Relaxed point defects in BiAsO3 (P21/c)

Each is one defect in a periodic cell, named by the atoms that it adds and removes. Nearby atoms may have rearranged, and its site needn't be the most stable one. Unless it was free, the lattice is the bulk crystal's, which may come from another functional.

One O vacancy (As16Bi16O47, charge +2), loosely relaxed in r2SCAN+rVV10:
79
Lattice="8.4493 0 -5.4306 -1.0143 0 -10.8117 0 12.3339 0" pbc="T T T"
O 6.827 11.578 -15.269
Bi 5.27 8.258 -14.82
O 6.007 5.189 -14.563
O 5.196 10.097 -13.643
O 5.772 2.197 -13.508
O 3.649 4.257 -13.461
O 7.075 8.069 -13.494
Bi 5.695 4.173 -12.593
As 5.765 0.864 -12.301
As 7.476 7.098 -12.062
As 2.505 7.206 -12.073
O 4.043 0.771 -11.871
Bi 7.71 10.436 -11.778
Bi 3.254 10.538 -11.713
O 6.13 1.877 -10.881
O 7.56 8.432 -10.868
O 2.924 8.454 -10.918
O 1.657 1.821 -10.847
O 5.25 10.314 -10.79
O 0.801 10.491 -10.833
O -0.674 3.826 -10.742
O 3.772 3.792 -10.689
Bi -0.824 1.8 -9.906
Bi 3.651 1.78 -9.865
O 7.368 11.408 -9.797
O 2.887 11.41 -9.71
As -0.716 5.154 -9.556
As 3.802 5.206 -9.602
As 5.648 11.32 -9.356
As 1.155 11.346 -9.295
O 2.068 5.339 -9.16
O 6.575 5.365 -9.112
Bi 5.851 7.955 -8.963
Bi 1.305 7.912 -8.936
O 1.128 9.968 -8.162
O 1.852 2.31 -8.092
O 6.235 2.335 -8.102
O -0.335 4.194 -8.089
O 4.161 4.387 -8.057
O 3.326 8 -8.074
O 7.908 8.059 -8.108
O 5.684 10.006 -8.142
Bi 1.685 4.321 -7.179
Bi 6.188 4.318 -7.159
As 6.289 0.969 -6.955
O 0.767 6.975 -6.996
As 1.8 0.966 -6.913
O 5.472 7.175 -6.884
As 3.715 7.118 -6.563
As 8.305 7.214 -6.606
O 4.575 0.787 -6.509
O 0.072 0.877 -6.499
Bi 3.803 10.544 -6.422
Bi 8.333 10.665 -6.432
O 2.165 1.936 -5.459
O 6.649 1.923 -5.493
O 8.046 8.571 -5.466
O 3.604 8.531 -5.446
O 1.291 10.309 -5.379
O 5.764 10.325 -5.362
O -0.198 3.861 -5.305
O 4.332 3.862 -5.328
Bi -0.314 1.83 -4.51
Bi 4.167 1.827 -4.528
O 3.383 11.529 -4.459
As -0.15 5.222 -4.143
As 4.32 5.201 -4.137
As 1.668 11.427 -4.021
As 6.132 11.447 -3.987
Bi 1.78 8.193 -3.862
O 2.587 5.267 -3.706
O 3.848 8.046 -2.754
O 1.735 10.113 -2.808
O 2.336 2.234 -2.678
O 0.205 4.305 -2.652
Bi 2.239 4.195 -1.777
As 2.334 0.879 -1.507
O 1.646 7.513 -1.541
O 0.596 0.775 -1.109

One O vacancy (As16Bi16O47, charge -2), loosely relaxed in r2SCAN+rVV10:
79
Lattice="8.4493 0 -5.4306 -1.0143 0 -10.8117 0 12.3339 0" pbc="T T T"
O 6.889 11.166 -15.09
As 5.158 11.313 -14.75
O 6.146 5.536 -14.586
Bi 7.105 2.037 -14.535
Bi 5.309 7.948 -14.434
O 3.769 3.968 -13.704
O 5.028 9.983 -13.568
O 7.283 8.136 -13.475
Bi 5.82 4.195 -12.779
O 4.899 7.18 -12.412
As 5.889 0.656 -12.324
As 3.165 7.102 -12.058
O 4.094 0.687 -12.026
As 7.687 7.145 -12.029
Bi 3.26 10.497 -11.779
Bi 7.686 10.474 -11.835
O 6.144 1.885 -10.985
O 1.692 1.95 -11.027
O 3.026 8.457 -10.898
O 0.817 10.421 -10.85
O 3.8 3.823 -10.8
O 7.607 8.482 -10.833
O -0.621 3.998 -10.702
O 5.222 10.262 -10.741
Bi 3.647 1.747 -10.09
O 7.387 11.393 -9.804
O 2.866 11.557 -9.825
As 3.874 5.2 -9.693
As -0.57 5.375 -9.608
As 5.661 11.328 -9.371
As 1.125 11.43 -9.399
O 6.564 5.297 -9.17
O 2.151 5.355 -9.219
Bi 5.8 8.021 -9.073
Bi 1.308 8.062 -9.069
O 3.332 8.088 -8.153
O 5.704 10.023 -8.159
O 1.19 10.081 -8.228
O 1.947 2.414 -8.083
O 4.204 4.343 -8.147
O -0.182 4.534 -8.067
O 7.804 8.017 -8.139
O 6.365 2.335 -7.939
Bi 1.867 4.428 -7.224
Bi 6.201 4.391 -7.177
As 1.768 1.008 -7.016
O 5.406 7.084 -7.04
O 0.968 7.181 -7.005
As 6.276 1.027 -6.733
O 0.01 1.067 -6.671
As 3.673 7.172 -6.658
As 8.147 7.131 -6.62
O 4.506 0.914 -6.464
Bi 8.264 10.574 -6.363
Bi 3.753 10.545 -6.349
O 3.608 8.524 -5.504
O 8.118 8.476 -5.478
O 1.315 10.576 -5.529
O 2.059 1.777 -5.428
O 4.073 3.823 -5.423
O 5.755 10.449 -5.44
O -0.123 3.837 -5.282
O 6.435 2.016 -5.219
Bi -0.302 1.792 -4.554
Bi 4.061 1.829 -4.471
O 3.4 11.424 -4.345
As 4.245 5.099 -4.167
As -0.148 5.192 -4.138
As 1.651 11.361 -3.965
O 2.578 5.244 -3.628
Bi 1.785 7.909 -3.607
O 1.607 9.967 -2.857
O 2.024 2.254 -2.696
O 3.79 8.017 -2.734
O 0.126 4.319 -2.604
Bi 2.081 4.149 -1.582
O 1.434 7.063 -1.591
As 2.173 0.857 -1.547
O 0.517 0.579 -1.127

One O vacancy (As16Bi16O47, charge -4), loosely relaxed in r2SCAN+rVV10:
79
Lattice="8.4493 0 -5.4306 -1.0143 0 -10.8117 0 12.3339 0" pbc="T T T"
O 6.788 11.616 -15.256
O 5.989 5.156 -14.616
Bi 5.054 7.933 -14.248
O 5.914 1.984 -13.602
O 3.637 3.963 -13.612
O 5.225 10.078 -13.617
O 7.234 8.064 -13.428
Bi 5.537 4.357 -12.477
As 5.79 0.822 -12.302
As 7.678 7.023 -12.053
O 4.041 0.956 -11.973
As 4.391 6.763 -11.937
Bi 3.127 10.235 -11.908
Bi 7.609 10.311 -11.801
O 1.647 1.866 -10.87
O 5.297 10.231 -10.88
O 0.801 10.761 -10.945
O 6.149 1.801 -10.827
O 7.624 8.363 -10.828
O 3.845 3.812 -10.726
O -0.641 3.854 -10.742
O 2.894 8.808 -10.479
Bi 3.635 1.685 -9.938
Bi -0.891 1.788 -9.856
O 7.339 11.312 -9.788
O 2.863 11.708 -9.665
As 3.777 5.167 -9.573
As -0.74 5.183 -9.548
As 5.584 11.262 -9.451
As 1.157 11.479 -9.336
O 2.024 5.16 -9.237
O 6.544 5.334 -9.159
Bi 1.345 8.031 -9.228
Bi 5.68 7.908 -9.128
O 1.128 10.011 -8.312
O 5.496 9.988 -8.214
O 1.83 2.284 -8.054
O 6.293 2.393 -8.095
O -0.323 4.218 -8.099
O 4.108 4.226 -8.054
O 3.299 7.89 -8.14
O 7.725 8.084 -8.059
Bi 1.659 4.349 -7.213
Bi 6.096 4.426 -7.149
O 5.335 6.842 -7.055
As 6.226 1.034 -6.952
O 0.95 6.953 -7.037
As 1.796 0.97 -6.859
As 3.615 7.025 -6.627
As 8.177 7.241 -6.573
O 0.061 0.94 -6.468
O 4.508 0.978 -6.517
Bi 3.735 10.479 -6.388
Bi 8.248 10.62 -6.445
O 3.634 8.451 -5.56
O 6.601 1.968 -5.469
O 8.415 8.658 -5.522
O 1.258 10.382 -5.483
O 5.733 10.491 -5.479
O 2.152 1.933 -5.39
O 4.255 3.918 -5.345
O -0.152 3.854 -5.231
Bi -0.331 1.817 -4.469
Bi 4.171 1.914 -4.45
O 3.319 11.434 -4.4
As 4.343 5.19 -4.059
As -0.163 5.254 -4.121
As 1.572 11.393 -4.053
As 6.088 11.395 -3.981
O 2.619 5.384 -3.657
Bi 1.987 8.065 -3.514
O 3.838 8.682 -2.759
O 1.472 10.128 -2.789
O 2.254 2.443 -2.649
O 0.181 4.393 -2.597
Bi 2.174 4.448 -1.669
As 2.257 1.011 -1.576
O 1.454 6.994 -1.598
O 0.525 0.911 -1.172

One O vacancy (As16Bi16O47, charge -3, atomic moments summing to 0.6 μB), loosely relaxed in r2SCAN+rVV10:
79
Lattice="8.4493 0 -5.4306 -1.0143 0 -10.8117 0 12.3339 0" pbc="T T T"
O 6.81 11.596 -15.25
O 5.947 5.077 -14.625
Bi 5.078 7.999 -14.311
O 5.86 2.075 -13.588
O 5.179 10.103 -13.63
O 3.59 4.055 -13.543
O 7.303 8.168 -13.439
Bi 5.55 4.233 -12.526
As 5.734 0.853 -12.327
As 7.657 7.106 -12.064
O 3.996 0.996 -11.986
As 4.767 6.921 -11.88
Bi 3.136 10.152 -11.891
Bi 7.669 10.36 -11.804
O 6.116 1.824 -10.855
O 1.619 1.865 -10.866
O 5.298 10.233 -10.871
O 0.813 10.683 -10.914
O 7.729 8.411 -10.823
O -0.647 3.835 -10.746
O 3.821 3.82 -10.717
O 2.882 8.599 -10.583
Bi 3.608 1.699 -9.937
Bi -0.88 1.776 -9.883
O 7.34 11.361 -9.804
O 2.888 11.667 -9.708
As 3.738 5.171 -9.562
As -0.777 5.159 -9.545
As 5.582 11.294 -9.469
As 1.188 11.458 -9.335
O 1.985 5.165 -9.227
O 6.503 5.343 -9.155
Bi 1.341 8.012 -9.212
Bi 5.727 7.956 -9.034
O 1.205 10.01 -8.287
O 5.52 10.042 -8.2
O 1.797 2.303 -8.072
O 6.263 2.396 -8.1
O -0.375 4.209 -8.081
O 3.298 7.912 -8.116
O 4.085 4.271 -8.038
O 7.761 8.09 -8.036
Bi 1.609 4.371 -7.195
Bi 6.083 4.416 -7.148
As 6.22 1.025 -6.968
O 0.919 6.852 -7.037
O 5.344 6.889 -7.006
As 1.764 0.976 -6.896
As 3.617 7.062 -6.598
As 8.2 7.21 -6.561
O 0.03 0.932 -6.494
O 4.495 0.965 -6.529
Bi 3.73 10.52 -6.395
Bi 8.271 10.583 -6.425
O 6.599 1.937 -5.477
O 3.628 8.5 -5.544
O 8.387 8.618 -5.49
O 1.291 10.452 -5.481
O 5.74 10.51 -5.482
O 2.123 1.92 -5.41
O -0.211 3.855 -5.252
O 4.255 3.911 -5.326
Bi -0.362 1.803 -4.493
Bi 4.135 1.871 -4.489
O 3.347 11.478 -4.387
As 4.319 5.194 -4.073
As -0.211 5.251 -4.139
As 1.606 11.4 -4.009
As 6.101 11.423 -3.997
O 2.593 5.386 -3.669
Bi 2.009 8.014 -3.524
O 1.557 10.094 -2.786
O 2.228 2.414 -2.66
O 3.903 8.5 -2.738
O 0.148 4.385 -2.618
Bi 2.137 4.405 -1.69
As 2.255 0.993 -1.571
O 1.472 6.978 -1.584
O 0.523 0.886 -1.153

One O vacancy (As16Bi16O47, charge -1, atomic moments summing to 0.7 μB), loosely relaxed in r2SCAN+rVV10:
79
Lattice="8.4493 0 -5.4306 -1.0143 0 -10.8117 0 12.3339 0" pbc="T T T"
O 6.878 11.465 -15.145
O 6.082 5.372 -14.689
As 5.154 11.398 -14.703
Bi 5.273 7.991 -14.44
O 3.698 4.03 -13.689
O 7.292 8.017 -13.566
O 5.152 10.019 -13.584
Bi 5.822 3.911 -12.868
O 4.919 7.285 -12.407
As 5.644 0.968 -12.309
As 3.189 7.144 -12.076
As 7.626 7.113 -12.056
O 3.945 0.665 -11.756
Bi 7.69 10.543 -11.799
Bi 3.269 10.535 -11.689
O 3.011 8.469 -10.895
O 7.607 8.507 -10.923
O -0.605 3.875 -10.776
O 5.266 10.352 -10.751
O 0.795 10.559 -10.848
O 1.598 1.772 -10.73
O 6.063 1.772 -10.724
O 3.667 3.727 -10.75
Bi 3.622 1.759 -9.821
Bi -0.829 1.917 -9.806
O 7.374 11.454 -9.772
As 3.822 5.159 -9.718
As -0.647 5.285 -9.651
O 2.887 11.391 -9.663
As 5.659 11.342 -9.308
As 1.14 11.377 -9.294
O 6.554 5.318 -9.18
O 2.113 5.375 -9.208
Bi 1.289 7.969 -9.056
Bi 5.801 7.998 -9.098
O 4.163 4.322 -8.161
O -0.225 4.382 -8.164
O 7.812 8.009 -8.192
O 3.31 8.072 -8.154
O 1.063 9.982 -8.194
O 5.718 9.984 -8.148
O 1.842 2.381 -8.012
O 6.296 2.354 -7.994
Bi 1.758 4.442 -7.217
Bi 6.142 4.398 -7.203
O 5.409 7.061 -7.078
O 0.926 7.036 -7.036
As 1.754 0.998 -6.885
As 6.26 0.995 -6.841
As 8.16 7.149 -6.666
As 3.683 7.172 -6.662
O 4.518 0.903 -6.463
O 0.014 0.955 -6.504
Bi 8.229 10.575 -6.351
Bi 3.785 10.567 -6.323
O 4.225 3.835 -5.457
O 3.657 8.533 -5.51
O 8.155 8.534 -5.544
O 1.304 10.539 -5.474
O 2.103 1.85 -5.353
O 5.796 10.515 -5.41
O 6.595 1.91 -5.328
O -0.211 3.802 -5.338
Bi -0.359 1.79 -4.464
Bi 4.112 1.851 -4.464
O 3.393 11.45 -4.322
As 4.326 5.135 -4.223
As -0.182 5.18 -4.213
As 1.649 11.367 -3.93
O 2.61 5.271 -3.768
Bi 1.8 7.96 -3.659
O 3.808 8.033 -2.77
O 1.613 9.975 -2.818
O 0.19 4.296 -2.697
O 2.319 2.319 -2.582
Bi 2.185 4.347 -1.771
O 1.441 7.029 -1.659
As 2.236 0.934 -1.455
O 0.502 0.931 -1.055

One O vacancy (As16Bi16O47, charge +1, atomic moments summing to 0.6 μB), loosely relaxed in r2SCAN+rVV10:
79
Lattice="8.4493 0 -5.4306 -1.0143 0 -10.8117 0 12.3339 0" pbc="T T T"
O 6.905 11.411 -15.154
As 5.181 11.345 -14.714
O 6.014 5.29 -14.637
Bi 5.281 7.963 -14.526
O 3.648 4.212 -13.554
O 7.278 8.017 -13.585
O 5.15 9.949 -13.595
Bi 5.57 4.567 -12.577
O 4.868 6.872 -12.518
As 5.695 1.411 -12.372
As 3.14 7.12 -12.055
As 7.638 7.146 -12.068
O 4.018 1.068 -11.97
Bi 3.317 10.51 -11.791
Bi 7.749 10.554 -11.737
O 3.259 8.502 -10.936
O 7.617 8.516 -10.934
O 0.834 10.432 -10.853
O 5.328 10.592 -10.89
O 1.62 1.908 -10.807
O -0.678 3.814 -10.76
O 3.85 3.855 -10.75
O 6.111 1.744 -10.695
Bi -0.72 1.791 -9.907
Bi 3.633 1.835 -9.859
O 2.918 11.506 -9.81
O 7.413 11.429 -9.719
As -0.697 5.178 -9.599
As 3.767 5.207 -9.582
As 1.191 11.355 -9.366
As 5.671 11.403 -9.328
O 2.026 5.233 -9.197
O 6.493 5.265 -9.203
Bi 1.296 7.983 -9.048
Bi 5.754 7.98 -9.047
O 7.786 8.016 -8.16
O 1.198 10.002 -8.208
O 5.601 10.001 -8.22
O -0.375 4.249 -8.104
O 4.12 4.275 -8.099
O 3.311 8.004 -8.148
O 1.791 2.308 -8.05
O 6.326 2.318 -7.977
Bi 1.646 4.331 -7.194
Bi 6.138 4.354 -7.188
O 0.916 7.044 -7.06
O 5.401 7.061 -7.042
As 1.736 0.933 -6.909
As 6.276 0.958 -6.824
As 8.139 7.11 -6.663
As 3.665 7.13 -6.628
O 0.003 0.889 -6.483
O 4.528 0.887 -6.463
Bi 8.269 10.499 -6.358
Bi 3.795 10.534 -6.328
O 3.64 8.506 -5.492
O 8.091 8.476 -5.503
O 2.094 1.828 -5.396
O 4.234 3.802 -5.368
O 1.33 10.501 -5.429
O 5.808 10.456 -5.41
O 6.638 1.837 -5.295
O -0.214 3.79 -5.317
Bi 4.09 1.791 -4.487
Bi -0.271 1.782 -4.433
O 3.42 11.462 -4.321
As -0.228 5.185 -4.205
As 4.268 5.166 -4.223
As 1.686 11.363 -3.905
O 2.551 5.281 -3.767
Bi 1.8 7.964 -3.646
O 1.665 9.976 -2.789
O 0.141 4.319 -2.682
O 3.824 8.021 -2.738
O 2.258 2.339 -2.644
Bi 2.138 4.368 -1.771
O 1.427 7.041 -1.635
As 2.315 0.977 -1.5
O 0.583 0.859 -1.051

One O vacancy (As16Bi16O47), loosely relaxed in r2SCAN+rVV10:
79
Lattice="8.4493 0 -5.4306 -1.0143 0 -10.8117 0 12.3339 0" pbc="T T T"
O 6.898 11.439 -15.176
As 5.171 11.389 -14.743
O 5.984 5.159 -14.622
Bi 5.262 8.012 -14.468
O 7.289 8.019 -13.593
O 5.151 10.017 -13.598
O 3.609 4.192 -13.535
Bi 5.617 4.205 -12.554
As 5.721 1.281 -12.396
O 4.915 7.218 -12.447
As 7.62 7.134 -12.071
As 3.191 7.187 -12.051
O 4.004 0.995 -11.939
Bi 3.3 10.553 -11.775
Bi 7.732 10.558 -11.758
O 7.622 8.525 -10.943
O 3.117 8.555 -10.904
O 0.823 10.514 -10.872
O 5.312 10.548 -10.868
O 1.62 1.863 -10.781
O -0.65 3.818 -10.779
O 3.852 3.793 -10.756
O 6.099 1.751 -10.689
Bi -0.707 1.814 -9.907
Bi 3.675 1.782 -9.876
O 2.913 11.495 -9.777
O 7.404 11.431 -9.731
As -0.744 5.159 -9.584
As 3.786 5.179 -9.621
As 1.181 11.37 -9.348
As 5.668 11.375 -9.321
O 2.042 5.213 -9.231
O 6.504 5.278 -9.187
Bi 1.27 7.962 -9.063
Bi 5.767 7.958 -9.069
O 3.299 7.98 -8.174
O 7.79 7.99 -8.174
O 1.168 9.986 -8.227
O 5.627 9.972 -8.218
O -0.352 4.192 -8.124
O 4.131 4.287 -8.107
O 1.809 2.306 -8.031
O 6.314 2.327 -7.977
Bi 1.656 4.344 -7.216
Bi 6.139 4.367 -7.183
O 0.909 7.019 -7.072
O 5.395 7.05 -7.062
As 1.761 0.946 -6.88
As 6.275 0.977 -6.812
As 3.659 7.124 -6.65
As 8.147 7.124 -6.653
O 0.027 0.895 -6.462
O 4.532 0.901 -6.441
Bi 8.258 10.524 -6.375
Bi 3.79 10.538 -6.326
O 3.624 8.505 -5.519
O 8.154 8.511 -5.534
O 2.115 1.849 -5.373
O 4.259 3.834 -5.359
O 1.321 10.51 -5.447
O 5.804 10.465 -5.425
O 6.645 1.869 -5.297
O -0.23 3.79 -5.322
Bi 4.103 1.834 -4.466
Bi -0.314 1.784 -4.432
O 3.411 11.434 -4.317
As -0.224 5.184 -4.209
As 4.303 5.18 -4.182
As 1.672 11.357 -3.915
O 2.568 5.317 -3.768
Bi 1.798 7.948 -3.652
O 1.626 9.971 -2.799
O 0.16 4.319 -2.69
O 3.806 8.064 -2.75
O 2.287 2.356 -2.626
Bi 2.16 4.396 -1.771
O 1.43 7.012 -1.646
As 2.307 0.984 -1.5
O 0.57 0.896 -1.066

One O vacancy (As16Bi16O47, charge +2), relaxed in HSE06:
79
Lattice="8.4493 0 -5.4306 -1.0143 0 -10.8117 0 12.3339 0" pbc="T T T"
O 6.896 11.372 -15.19
O 6.044 5.316 -14.599
Bi 5.317 7.98 -14.588
O 5.105 9.937 -13.689
O 3.677 4.197 -13.574
O 7.256 8.001 -13.585
Bi 5.518 4.667 -12.58
O 4.85 6.772 -12.501
As 5.596 0.692 -12.101
As 7.591 7.165 -12.053
O 3.96 1.261 -12.007
As 3.166 7.164 -11.967
Bi 3.098 10.515 -11.847
O 5.281 11.361 -11.178
O 3.478 8.595 -10.962
O 7.447 8.535 -10.947
O 1.594 1.936 -10.81
O 0.859 10.376 -10.848
O 6.117 1.665 -10.741
O -0.659 3.808 -10.71
O 3.746 3.981 -10.741
Bi -0.73 1.782 -9.919
Bi 3.597 1.98 -9.92
O 2.912 11.455 -9.865
O 7.423 11.404 -9.761
As -0.673 5.172 -9.566
As 3.75 5.259 -9.503
As 1.213 11.342 -9.377
As 5.719 11.542 -9.332
O 6.508 5.225 -9.222
O 2.037 5.331 -9.07
Bi 5.766 7.914 -9.067
Bi 1.297 7.953 -8.935
O 5.441 9.999 -8.576
O 1.192 10.019 -8.194
O 4.139 4.212 -8.127
O -0.356 4.273 -8.069
O 3.29 8.037 -8.072
O 7.76 8.045 -8.137
O 1.763 2.305 -8.022
O 6.391 2.304 -7.971
Bi 6.149 4.325 -7.229
Bi 1.626 4.294 -7.145
O 5.392 7.031 -7.05
O 0.876 7.141 -6.967
As 1.786 0.912 -6.92
As 6.298 0.967 -6.811
As 8.114 7.116 -6.662
As 3.682 7.112 -6.603
O 0.07 0.756 -6.466
O 4.559 0.919 -6.465
Bi -0.553 10.531 -6.332
Bi 3.789 10.459 -6.339
Bi 8.279 10.488 -6.337
O 3.696 8.471 -5.455
O 8.027 8.474 -5.493
O 5.827 10.427 -5.515
O 2.114 1.791 -5.409
O 1.369 10.374 -5.386
O 6.656 1.843 -5.285
O -0.161 3.754 -5.288
O 4.202 3.802 -5.35
Bi -0.265 1.739 -4.479
Bi 4.11 1.795 -4.519
O 3.442 11.432 -4.382
As -0.219 5.159 -4.204
As 4.267 5.157 -4.219
As 6.173 11.311 -3.997
As 1.738 11.318 -3.913
O 2.573 5.322 -3.717
Bi 1.852 7.936 -3.58
O 1.787 9.975 -2.761
O 0.143 4.36 -2.657
O 3.839 8.014 -2.658
O 2.22 2.345 -2.629
Bi 2.118 4.355 -1.775
O 1.402 7.081 -1.598
As 2.31 1.003 -1.492
O 0.602 0.817 -1.02

One O vacancy (As16Bi16O47, charge +1, atomic moments summing to 0.6 μB), relaxed in HSE06:
79
Lattice="8.4493 0 -5.4306 -1.0143 0 -10.8117 0 12.3339 0" pbc="T T T"
O 6.894 11.406 -15.155
As 5.177 11.345 -14.715
O 6.031 5.288 -14.622
Bi 5.287 7.969 -14.519
O 3.671 4.232 -13.551
O 7.263 7.995 -13.588
O 5.137 9.943 -13.621
Bi 5.57 4.596 -12.59
O 4.85 6.867 -12.538
As 5.693 1.433 -12.38
As 3.131 7.121 -12.053
As 7.638 7.155 -12.07
O 4.029 1.079 -11.977
Bi 3.326 10.512 -11.766
Bi 7.754 10.558 -11.715
O 3.26 8.504 -10.956
O 7.604 8.521 -10.953
O 0.824 10.442 -10.852
O 5.322 10.609 -10.898
O 1.625 1.883 -10.806
O 6.118 1.748 -10.715
O -0.672 3.801 -10.735
O 3.85 3.85 -10.733
Bi -0.729 1.782 -9.929
Bi 3.628 1.833 -9.902
O 2.906 11.491 -9.82
O 7.401 11.428 -9.727
As -0.689 5.166 -9.595
As 3.767 5.201 -9.58
As 1.191 11.347 -9.368
As 5.668 11.397 -9.336
O 2.037 5.229 -9.189
O 6.507 5.256 -9.198
Bi 1.301 7.981 -9.02
Bi 5.757 7.973 -9.016
O 7.776 7.998 -8.156
O 1.195 9.994 -8.225
O 5.591 9.994 -8.248
O -0.362 4.266 -8.096
O 4.132 4.294 -8.097
O 3.301 7.986 -8.143
O 1.798 2.319 -8.032
O 6.333 2.324 -7.956
Bi 1.647 4.335 -7.216
Bi 6.137 4.353 -7.214
O 0.903 7.05 -7.065
O 5.388 7.064 -7.042
As 1.736 0.942 -6.913
As 6.282 0.966 -6.818
As 8.137 7.115 -6.659
As 3.663 7.135 -6.623
O 0.011 0.896 -6.484
O 4.543 0.893 -6.45
Bi 3.796 10.536 -6.304
Bi 8.271 10.504 -6.327
O 3.634 8.514 -5.509
O 8.083 8.483 -5.519
O 2.1 1.808 -5.396
O 1.32 10.513 -5.429
O 5.798 10.485 -5.412
O 6.649 1.819 -5.286
O -0.199 3.788 -5.299
O 4.246 3.793 -5.344
Bi -0.28 1.781 -4.466
Bi 4.085 1.787 -4.51
O 3.408 11.459 -4.331
As -0.224 5.179 -4.202
As 4.271 5.158 -4.22
As 1.685 11.353 -3.907
O 2.565 5.272 -3.755
Bi 1.802 7.962 -3.615
O 1.667 9.969 -2.805
O 0.149 4.335 -2.679
O 3.819 7.998 -2.739
O 2.262 2.343 -2.624
Bi 2.131 4.365 -1.795
O 1.416 7.046 -1.636
As 2.317 0.979 -1.5
O 0.596 0.858 -1.044

One O vacancy (As16Bi16O47), loosely relaxed in HSE06:
79
Lattice="8.4493 0 -5.4306 -1.0143 0 -10.8117 0 12.3339 0" pbc="T T T"
O 6.885 11.438 -15.182
As 5.167 11.389 -14.743
O 5.992 5.133 -14.612
Bi 5.266 8.009 -14.435
O 7.281 7.998 -13.593
O 5.145 10.013 -13.621
O 3.623 4.202 -13.532
Bi 5.609 4.212 -12.571
As 5.719 1.319 -12.412
O 4.905 7.215 -12.448
As 7.621 7.141 -12.068
As 3.189 7.19 -12.05
O 4.016 1.017 -11.95
Bi 3.304 10.557 -11.749
Bi 7.736 10.557 -11.732
O 7.618 8.529 -10.957
O 3.11 8.56 -10.923
O 0.815 10.531 -10.872
O 5.302 10.566 -10.867
O 1.627 1.842 -10.783
O -0.641 3.805 -10.759
O 6.108 1.744 -10.708
O 3.858 3.789 -10.738
Bi -0.714 1.803 -9.934
Bi 3.67 1.775 -9.909
O 2.899 11.491 -9.785
O 7.392 11.425 -9.735
As -0.747 5.143 -9.581
As 3.786 5.175 -9.621
As 1.177 11.365 -9.348
As 5.665 11.372 -9.322
O 2.053 5.208 -9.226
O 6.519 5.275 -9.18
Bi 1.274 7.961 -9.039
Bi 5.772 7.954 -9.04
O 3.288 7.965 -8.171
O 7.779 7.976 -8.168
O 1.165 9.981 -8.246
O 5.619 9.968 -8.237
O -0.343 4.205 -8.118
O 4.144 4.307 -8.108
O 1.814 2.313 -8.014
O 6.318 2.338 -7.959
Bi 1.656 4.344 -7.243
Bi 6.136 4.373 -7.203
O 0.897 7.023 -7.078
O 5.381 7.053 -7.067
As 1.761 0.953 -6.881
As 6.281 0.985 -6.812
As 3.655 7.13 -6.649
As 8.144 7.129 -6.649
O 0.037 0.902 -6.456
O 4.548 0.91 -6.431
Bi 3.792 10.54 -6.302
Bi 8.264 10.531 -6.349
O 3.62 8.513 -5.537
O 8.15 8.518 -5.549
O 2.124 1.832 -5.373
O 1.309 10.523 -5.447
O 5.793 10.487 -5.423
O 6.656 1.853 -5.295
O -0.227 3.783 -5.304
O 4.266 3.825 -5.34
Bi -0.322 1.778 -4.454
Bi 4.1 1.829 -4.488
O 3.4 11.432 -4.325
As -0.219 5.177 -4.209
As 4.307 5.169 -4.18
As 1.672 11.349 -3.917
O 2.584 5.311 -3.761
Bi 1.803 7.944 -3.627
O 1.625 9.965 -2.816
O 0.17 4.335 -2.69
O 3.796 8.041 -2.749
O 2.291 2.362 -2.609
Bi 2.159 4.397 -1.798
O 1.416 7.016 -1.651
As 2.311 0.987 -1.502
O 0.583 0.897 -1.065

One O vacancy (As16Bi16O47, charge -1, atomic moments summing to 0.7 μB), relaxed in HSE06:
79
Lattice="8.4493 0 -5.4306 -1.0143 0 -10.8117 0 12.3339 0" pbc="T T T"
O 6.864 11.464 -15.146
O 6.093 5.373 -14.693
As 5.151 11.385 -14.698
Bi 5.282 7.967 -14.41
O 3.711 4.039 -13.693
O 7.291 7.994 -13.564
O 5.146 10.003 -13.604
Bi 5.809 3.896 -12.91
O 4.908 7.265 -12.406
As 5.661 0.99 -12.324
As 3.185 7.15 -12.067
As 7.633 7.119 -12.05
O 3.973 0.688 -11.763
Bi 7.698 10.543 -11.768
Bi 3.273 10.544 -11.668
O 3.005 8.479 -10.909
O 7.611 8.519 -10.942
O -0.601 3.863 -10.758
O 5.256 10.379 -10.756
O 0.784 10.57 -10.842
O 1.611 1.762 -10.728
O 6.073 1.763 -10.735
O 3.672 3.722 -10.727
Bi 3.617 1.759 -9.845
Bi -0.84 1.912 -9.839
O 7.36 11.45 -9.776
As 3.824 5.15 -9.71
As -0.65 5.277 -9.656
O 2.872 11.387 -9.671
As 5.653 11.337 -9.308
As 1.136 11.372 -9.292
O 6.567 5.311 -9.174
O 2.126 5.371 -9.198
Bi 5.807 7.994 -9.071
Bi 1.295 7.965 -9.031
O 4.173 4.337 -8.155
O -0.23 4.399 -8.162
O 7.803 7.992 -8.195
O 3.303 8.055 -8.152
O 1.059 9.977 -8.208
O 5.701 9.978 -8.168
O 1.837 2.395 -7.997
O 6.3 2.366 -7.977
Bi 6.142 4.406 -7.223
Bi 1.748 4.451 -7.24
O 5.398 7.066 -7.09
O 0.921 7.044 -7.04
As 1.752 1.01 -6.89
As 6.264 1.008 -6.841
As 3.683 7.176 -6.662
As 8.157 7.156 -6.667
O 4.532 0.911 -6.457
O 0.02 0.964 -6.505
Bi 3.79 10.568 -6.301
Bi 8.236 10.578 -6.32
O 8.146 8.54 -5.562
O 3.655 8.539 -5.529
O 1.292 10.555 -5.471
O 2.11 1.831 -5.355
O 4.231 3.823 -5.443
O 5.784 10.534 -5.409
O 6.599 1.896 -5.325
O -0.207 3.79 -5.317
Bi -0.367 1.783 -4.49
Bi 4.105 1.849 -4.495
O 3.38 11.451 -4.332
As 4.328 5.122 -4.225
As -0.179 5.17 -4.212
As 1.648 11.364 -3.932
O 2.623 5.261 -3.758
Bi 1.81 7.958 -3.632
O 3.802 8.011 -2.765
O 1.613 9.973 -2.836
O 0.203 4.312 -2.697
O 2.323 2.323 -2.559
Bi 2.185 4.351 -1.794
O 1.428 7.038 -1.667
As 2.234 0.942 -1.444
O 0.509 0.935 -1.045
